Relaxed crystal structures

V5S9 (C2/m), relaxed in r2SCAN:
{"group": "C2/m", "cell": {"a": 12.976, "b": 3.325, "c": 24.044, "beta": 103.93}, "sites": [["V", "2a", 0, 0, 0], ["V", "4i", 0.4475, 0, 0.1008], ["V", "4i", 0.8732, 0, 0.2252], ["V", "2c", 0, 0, 0.5], ["V", "4i", 0.5447, 0, 0.3961], ["V", "4i", 0.1144, 0, 0.2805], ["S", "4i", 0.7453, 0, 0.7664], ["S", "4i", 0.1682, 0, 0.8768], ["S", "4i", 0.6293, 0, 0.9929], ["S", "4i", 0.0754, 0, 0.1002], ["S", "4i", 0.5105, 0, 0.2127], ["S", "4i", 0.9655, 0, 0.3263], ["S", "4i", 0.404, 0, 0.4365], ["S", "4i", 0.8578, 0, 0.5458], ["S", "4i", 0.3088, 0, 0.6554]]}

V5S9 (Pnma), relaxed in r2SCAN:
{"group": "Pnma", "cell": {"a": 5.921, "b": 3.322, "c": 52.667}, "sites": [["V", "4c", 0.0037, 0.25, 0.0265], ["V", "4c", 0.0084, 0.75, 0.0801], ["V", "4c", 0.0126, 0.25, 0.1315], ["V", "4c", 0.0024, 0.75, 0.1838], ["V", "4c", 0.1203, 0.25, 0.2507], ["S", "4c", 0.1238, 0.75, 0.7868], ["S", "4c", 0.2346, 0.25, 0.8475], ["S", "4c", 0.2348, 0.75, 0.9015], ["S", "4c", 0.2334, 0.25, 0.955], ["S", "4c", 0.2406, 0.75, 0.0086], ["S", "4c", 0.2438, 0.25, 0.0624], ["S", "4c", 0.2515, 0.75, 0.116], ["S", "4c", 0.2457, 0.25, 0.1703], ["S", "4c", 0.369, 0.75, 0.2304]]}

V17S32 (C2/m), relaxed in r2SCAN:
{"group": "C2/m", "cell": {"a": 22.866, "b": 13.41, "c": 8.121, "beta": 134.61}, "sites": [["V", "2a", 0, 0, 0], ["V", "4h", 0, 0.1128, 0.5], ["V", "4h", 0, 0.383, 0.5], ["V", "4i", 0.1266, 0, 0.5174], ["V", "8j", 0.1289, 0.2684, 0.4998], ["V", "4i", 0.6186, 0, 0.4988], ["V", "8j", 0.2474, 0.1363, 0.512], ["S", "4i", 0.149, 0, 0.268], ["S", "8j", 0.1451, 0.2517, 0.2448], ["S", "4i", 0.6588, 0, 0.2895], ["S", "8j", 0.272, 0.1224, 0.2584], ["S", "8j", 0.2749, 0.3689, 0.2567], ["S", "4i", 0.3947, 0, 0.2432], ["S", "8j", 0.4041, 0.2509, 0.2837], ["S", "4i", 0.8943, 0, 0.2395], ["S", "8j", 0.0249, 0.1256, 0.2604], ["S", "8j", 0.0208, 0.3786, 0.2487]]}

V17S32 (C2/m), relaxed in PBEsol:
{"group": "C2/m", "cell": {"a": 21.763, "b": 12.6, "c": 7.925, "beta": 133.67}, "sites": [["V", "2a", 0, 0, 0], ["V", "4h", 0, 0.1342, 0.5], ["V", "4h", 0, 0.381, 0.5], ["V", "4i", 0.1186, 0, 0.5063], ["V", "8j", 0.1218, 0.2493, 0.5014], ["V", "4i", 0.6221, 0, 0.5019], ["V", "8j", 0.2553, 0.13, 0.4967], ["S", "4i", 0.1474, 0, 0.2557], ["S", "8j", 0.1442, 0.2498, 0.2462], ["S", "4i", 0.6449, 0, 0.2522], ["S", "8j", 0.2701, 0.1261, 0.2402], ["S", "8j", 0.2726, 0.3772, 0.2587], ["S", "4i", 0.3927, 0, 0.2362], ["S", "8j", 0.3931, 0.2471, 0.2402], ["S", "4i", 0.8965, 0, 0.2449], ["S", "8j", 0.0162, 0.1294, 0.2395], ["S", "8j", 0.0186, 0.3769, 0.2439]]}

V19S36 (P1), relaxed in r2SCAN:
{"group": "P1", "cell": {"a": 8.245, "b": 9.974, "c": 12.889, "alpha": 90.17, "beta": 107.76, "gamma": 90.2}, "sites": [["V", "1a", 0, 0, 0], ["V", "1a", 0.001, 0.3088, 0.9953], ["V", "1a", 0.1602, 0.1921, 0.8202], ["V", "1a", 0.1905, 0.517, 0.8387], ["V", "1a", 0.1981, 0.8184, 0.821], ["V", "1a", 0.3426, 0.967, 0.6592], ["V", "1a", 0.3522, 0.654, 0.6761], ["V", "1a", 0.3579, 0.3393, 0.6583], ["V", "1a", 0.4972, 0.1587, 0.9951], ["V", "1a", 0.5136, 0.1604, 0.4812], ["V", "1a", 0.518, 0.4821, 0.4963], ["V", "1a", 0.5227, 0.8399, 0.4966], ["V", "1a", 0.657, 0.6565, 0.3353], ["V", "1a", 0.6615, 0.3429, 0.332], ["V", "1a", 0.6621, 0.9748, 0.3292], ["V", "1a", 0.8333, 0.8394, 0.1715], ["V", "1a", 0.8449, 0.4861, 0.1806], ["V", "1a", 0.8527, 0.1584, 0.1558], ["V", "1a", 0.9741, 0.6786, 0.0009], ["S", "1a", 0.0729, 0.3379, 0.6907], ["S", "1a", 0.0746, 0.6603, 0.6924], ["S", "1a", 0.0885, 0.4946, 0.125], ["S", "1a", 0.0886, 0.9976, 0.7008], ["S", "1a", 0.1029, 0.8275, 0.1342], ["S", "1a", 0.1226, 0.1586, 0.1359], ["S", "1a", 0.2411, 0.8198, 0.5276], ["S", "1a", 0.2443, 0.4932, 0.5288], ["S", "1a", 0.2629, 0.1552, 0.5389], ["S", "1a", 0.2711, 0.0005, 0.9596], ["S", "1a", 0.2795, 0.332, 0.9695], ["S", "1a", 0.2845, 0.6693, 0.9692], ["S", "1a", 0.393, 0.327, 0.3554], ["S", "1a", 0.395, 0.9907, 0.356], ["S", "1a", 0.4015, 0.6595, 0.3643], ["S", "1a", 0.4375, 0.1614, 0.7996], ["S", "1a", 0.4586, 0.4931, 0.8039], ["S", "1a", 0.4688, 0.8246, 0.8033], ["S", "1a", 0.5599, 0.823, 0.1926], ["S", "1a", 0.5635, 0.4942, 0.1923], ["S", "1a", 0.5815, 0.1593, 0.1954], ["S", "1a", 0.6056, 0.6615, 0.6247], ["S", "1a", 0.6127, 0.9962, 0.6304], ["S", "1a", 0.6213, 0.3252, 0.6309], ["S", "1a", 0.7248, 0.9935, 0.0228], ["S", "1a", 0.7287, 0.6624, 0.0297], ["S", "1a", 0.7309, 0.327, 0.0267], ["S", "1a", 0.7749, 0.1604, 0.4582], ["S", "1a", 0.7839, 0.4955, 0.4683], ["S", "1a", 0.7848, 0.8263, 0.4677], ["S", "1a", 0.8987, 0.1579, 0.8558], ["S", "1a", 0.9223, 0.828, 0.8621], ["S", "1a", 0.9244, 0.4956, 0.8709], ["S", "1a", 0.9317, 0.6618, 0.2963], ["S", "1a", 0.9407, 0.9959, 0.3013], ["S", "1a", 0.9421, 0.3252, 0.3019]]}

V19S36 (P1), relaxed in r2SCAN:
{"group": "P1", "cell": {"a": 8.154, "b": 9.974, "c": 17.287, "alpha": 90.03, "beta": 134.43, "gamma": 90.05}, "sites": [["V", "1a", 0, 0, 0], ["V", "1a", 0.9828, 0.3144, 0.0013], ["V", "1a", 0.9642, 0.1974, 0.1659], ["V", "1a", 0.0098, 0.5234, 0.1787], ["V", "1a", -0.0047, 0.8264, 0.1869], ["V", "1a", -0.0239, 0.9711, 0.3378], ["V", "1a", 0.0001, 0.6625, 0.3349], ["V", "1a", -0.0158, 0.3528, 0.3441], ["V", "1a", 0.4811, 0.1629, 0.3363], ["V", "1a", 0.0093, 0.1509, 0.527], ["V", "1a", -0.0109, 0.5054, 0.5107], ["V", "1a", -0.0125, 0.8314, 0.5107], ["V", "1a", 0.9881, 0.6652, 0.6652], ["V", "1a", 0.9644, 0.3501, 0.6654], ["V", "1a", 0.9736, 0.985, 0.6736], ["V", "1a", -0.0048, 0.8496, 0.8431], ["V", "1a", 0.0121, 0.4823, 0.8509], ["V", "1a", -0.0196, 0.1655, 0.8456], ["V", "1a", 0.9692, 0.6813, 0.9897], ["S", "1a", 0.7401, 0.3446, 0.1469], ["S", "1a", 0.7406, 0.6669, 0.1453], ["S", "1a", 0.222, 0.5017, 0.0287], ["S", "1a", 0.7655, 1.005, 0.1551], ["S", "1a", 0.2411, 0.8324, 0.0323], ["S", "1a", 0.2468, 0.1657, 0.035], ["S", "1a", 0.742, 0.8245, 0.3135], ["S", "1a", 0.7439, 0.505, 0.3146], ["S", "1a", 0.764, 0.1617, 0.3252], ["S", "1a", 0.2162, 0.0067, 0.1943], ["S", "1a", 0.235, 0.3371, 0.1975], ["S", "1a", 0.2386, 0.675, 0.201], ["S", "1a", 0.7389, 0.328, 0.4795], ["S", "1a", 0.7321, 0.9963, 0.4799], ["S", "1a", 0.7341, 0.6645, 0.4787], ["S", "1a", 0.21, 0.1676, 0.3565], ["S", "1a", 0.2407, 0.4996, 0.3685], ["S", "1a", 0.2479, 0.8308, 0.3738], ["S", "1a", 0.7423, 0.8292, 0.6507], ["S", "1a", 0.7436, 0.5019, 0.6511], ["S", "1a", 0.764, 0.1681, 0.6573], ["S", "1a", 0.2137, 0.6649, 0.5249], ["S", "1a", 0.2236, 0.9945, 0.5292], ["S", "1a", 0.2128, 0.3284, 0.5301], ["S", "1a", 0.7348, 1.0002, 0.8123], ["S", "1a", 0.7475, 0.6675, 0.8153], ["S", "1a", 0.7404, 0.333, 0.8137], ["S", "1a", 0.2273, 0.1651, 0.7019], ["S", "1a", 0.2316, 0.4997, 0.6991], ["S", "1a", 0.231, 0.8323, 0.6994], ["S", "1a", 0.7474, 0.1631, 0.981], ["S", "1a", 0.7702, 0.8372, 0.9927], ["S", "1a", 0.7782, 0.5004, 0.9911], ["S", "1a", 0.2023, 0.6653, 0.8556], ["S", "1a", 0.2302, 1.0014, 0.8647], ["S", "1a", 0.2275, 0.3305, 0.8619]]}

V17S32 (P1), relaxed in r2SCAN:
{"group": "P1", "cell": {"a": 13.291, "b": 13.294, "c": 8.113, "alpha": 52.8, "beta": 127.08, "gamma": 119.92}, "sites": [["V", "1a", 0, 0, 0], ["V", "1a", 0.8523, 0.8546, 0.5049], ["V", "1a", 0.8536, 0.6228, 0.507], ["V", "1a", 0.8722, 0.1469, 0.48], ["V", "1a", 0.8746, 0.3747, 0.4909], ["V", "1a", 0.1458, 0.8811, 0.5053], ["V", "1a", 0.6105, 0.6254, 0.4911], ["V", "1a", 0.1451, 0.1537, 0.4948], ["V", "1a", 0.1406, 0.6303, 0.4963], ["V", "1a", 0.6096, 0.3698, 0.4788], ["V", "1a", 0.6114, 0.8859, 0.4788], ["V", "1a", 0.1115, 0.3811, 0.4815], ["V", "1a", 0.642, 0.1402, 0.502], ["V", "1a", 0.3682, 0.1375, 0.497], ["V", "1a", 0.3709, 0.8659, 0.4968], ["V", "1a", 0.381, 0.3834, 0.4787], ["V", "1a", 0.3776, 0.6469, 0.4753], ["S", "1a", 0.2334, 0.0257, 0.245], ["S", "1a", 0.5126, 0.4883, 0.7286], ["S", "1a", 0.2293, 0.2822, 0.233], ["S", "1a", 0.228, 0.778, 0.2332], ["S", "1a", 0.5188, 0.2365, 0.7401], ["S", "1a", 0.5191, 0.7359, 0.7395], ["S", "1a", 0.2351, 0.5203, 0.2666], ["S", "1a", 0.5074, 0.9966, 0.6993], ["S", "1a", 0.4809, 0.2723, 0.2496], ["S", "1a", 0.484, 0.0255, 0.2539], ["S", "1a", 0.2712, 0.2441, 0.7325], ["S", "1a", 0.269, 0.4891, 0.7293], ["S", "1a", 0.4798, 0.5253, 0.2414], ["S", "1a", 0.4799, 0.7789, 0.2401], ["S", "1a", 0.2687, 0.9918, 0.7362], ["S", "1a", 0.2744, 0.7323, 0.7475], ["S", "1a", 0.7276, 0.2814, 0.2336], ["S", "1a", 0.0206, 0.2353, 0.7496], ["S", "1a", 0.7331, 0.52, 0.265], ["S", "1a", 0.7357, 0.0197, 0.2677], ["S", "1a", 0.011, 0.995, 0.7124], ["S", "1a", 0.0111, 0.5023, 0.6996], ["S", "1a", 0.7229, 0.7715, 0.2448], ["S", "1a", 0.0143, 0.7415, 0.717], ["S", "1a", 0.9901, 0.0157, 0.275], ["S", "1a", 0.9847, 0.7756, 0.2585], ["S", "1a", 0.7609, 0.4837, 0.7374], ["S", "1a", 0.7617, 0.732, 0.7408], ["S", "1a", 0.9828, 0.275, 0.248], ["S", "1a", 0.9816, 0.5263, 0.247], ["S", "1a", 0.7684, 0.2412, 0.7363], ["S", "1a", 0.7702, 0.9877, 0.741]]}

V17S32 (P1), relaxed in r2SCAN:
{"group": "P1", "cell": {"a": 13.343, "b": 13.293, "c": 8.823, "alpha": 138.71, "beta": 67.65, "gamma": 120.09}, "sites": [["V", "1a", 0, 0, 0], ["V", "1a", 0.7236, 0.2334, 0.5168], ["V", "1a", 0.7219, 0.002, 0.5174], ["V", "1a", 0.7462, 0.5029, 0.4969], ["V", "1a", 0.7576, 0.7415, 0.4873], ["V", "1a", 0.0145, 0.2494, 0.503], ["V", "1a", 0.4868, 0.9863, 0.4952], ["V", "1a", 0.0126, 0.5088, 0.5001], ["V", "1a", -0.0056, -0.0081, 0.4942], ["V", "1a", 0.4874, 0.7204, 0.4831], ["V", "1a", 0.4869, 0.239, 0.4771], ["V", "1a", 0.9852, 0.7231, 0.4754], ["V", "1a", 0.5162, 0.51, 0.5062], ["V", "1a", 0.2416, 0.5043, 0.5037], ["V", "1a", 0.2387, 0.2256, 0.4985], ["V", "1a", 0.2584, 0.7332, 0.4796], ["V", "1a", 0.2654, 0.0041, 0.4922], ["S", "1a", 0.1688, 0.2044, 0.2498], ["S", "1a", 0.3302, 0.0276, 0.7355], ["S", "1a", 0.167, 0.4512, 0.2414], ["S", "1a", 0.1647, 0.9495, 0.2519], ["S", "1a", 0.3315, 0.7825, 0.7433], ["S", "1a", 0.333, 0.2855, 0.7451], ["S", "1a", 0.1655, 0.7158, 0.275], ["S", "1a", 0.33, 0.5092, 0.6987], ["S", "1a", 0.4155, 0.4531, 0.2532], ["S", "1a", 0.414, 0.2066, 0.2526], ["S", "1a", 0.082, 0.7846, 0.7404], ["S", "1a", 0.0803, 0.0228, 0.7273], ["S", "1a", 0.4166, 0.7006, 0.2455], ["S", "1a", 0.4166, 0.9526, 0.2439], ["S", "1a", 0.0823, 0.5336, 0.7417], ["S", "1a", 0.0819, 0.2813, 0.748], ["S", "1a", 0.6671, 0.4526, 0.2422], ["S", "1a", 0.8318, 0.7893, 0.751], ["S", "1a", 0.6653, 0.7172, 0.2717], ["S", "1a", 0.6642, 0.215, 0.2724], ["S", "1a", 0.8317, 0.511, 0.7029], ["S", "1a", 0.8249, 0.0243, 0.7208], ["S", "1a", 0.6582, 0.9533, 0.2526], ["S", "1a", 0.8326, 0.2746, 0.7236], ["S", "1a", 0.919, 0.211, 0.2689], ["S", "1a", 0.9127, 0.9601, 0.2573], ["S", "1a", 0.572, 0.0292, 0.7455], ["S", "1a", 0.574, 0.2806, 0.7436], ["S", "1a", 0.9143, 0.4511, 0.25], ["S", "1a", 0.9155, 0.7011, 0.2429], ["S", "1a", 0.5821, 0.7807, 0.7362], ["S", "1a", 0.5804, 0.529, 0.737]]}

V17S32 (R3m), relaxed in r2SCAN:
{"group": "R3m", "cell": {"a": 12.794, "c": 18.659}, "sites": [["V", "3a", 0, 0, 0.168], ["V", "3a", 0, 0, 1.0072], ["V", "18c", 0.2505, -0.0017, 0.0053], ["V", "9b", 0.5005, 0.4995, 0.0026], ["V", "9b", 0.2499, 0.7501, 0.0053], ["V", "9b", 0.7504, 0.2496, 0.0024], ["S", "3a", 0, 0, 0.7477], ["S", "3a", 0, 0, 0.5901], ["S", "9b", 0.1683, 0.8317, 0.0842], ["S", "9b", 0.1676, 0.8324, 0.9264], ["S", "9b", 0.4169, 0.5831, 0.0817], ["S", "9b", 0.4152, 0.5848, 0.9243], ["S", "9b", 0.9164, 0.0836, 0.0851], ["S", "9b", 0.9173, 0.0827, 0.928], ["S", "18c", 0.4186, 0.0845, 0.0823], ["S", "18c", 0.4151, 0.0831, 0.9243]]}

V17S32 (P-1), relaxed in r2SCAN:
{"group": "P-1", "cell": {"a": 22.981, "b": 6.674, "c": 8.129, "alpha": 89.92, "beta": 134.28, "gamma": 89.85}, "sites": [["V", "1a", 0, 0, 0], ["V", "2i", -0.0012, 0.2787, 0.4989], ["V", "2i", 0.1359, 0.0263, 0.5159], ["V", "2i", 0.1156, 0.4917, 0.4934], ["V", "2i", 0.2531, 0.2279, 0.4954], ["V", "2i", 0.2588, 0.7614, 0.4909], ["V", "2i", 0.3698, 0.0209, 0.4836], ["V", "2i", 0.3679, 0.4849, 0.4835], ["V", "2i", 0.4968, 0.2517, 0.5241], ["S", "2i", 0.9886, 0.0027, 0.2783], ["S", "2i", 0.9745, 0.4984, 0.2373], ["S", "2i", 0.1049, 0.2543, 0.246], ["S", "2i", 0.1078, 0.7611, 0.2638], ["S", "2i", 0.2283, 0.0008, 0.2332], ["S", "2i", 0.2313, 0.5016, 0.2479], ["S", "2i", 0.3552, 0.253, 0.2426], ["S", "2i", 0.3637, 0.7517, 0.2761], ["S", "2i", 0.4848, 0.0034, 0.2662], ["S", "2i", 0.4843, 0.4969, 0.2647], ["S", "2i", 0.6067, 0.2495, 0.2672], ["S", "2i", 0.6063, 0.75, 0.2575], ["S", "2i", 0.7265, 0.0037, 0.2559], ["S", "2i", 0.7441, 0.4991, 0.3106], ["S", "2i", 0.8591, 0.2448, 0.2756], ["S", "2i", 0.8561, 0.7437, 0.2538]]}
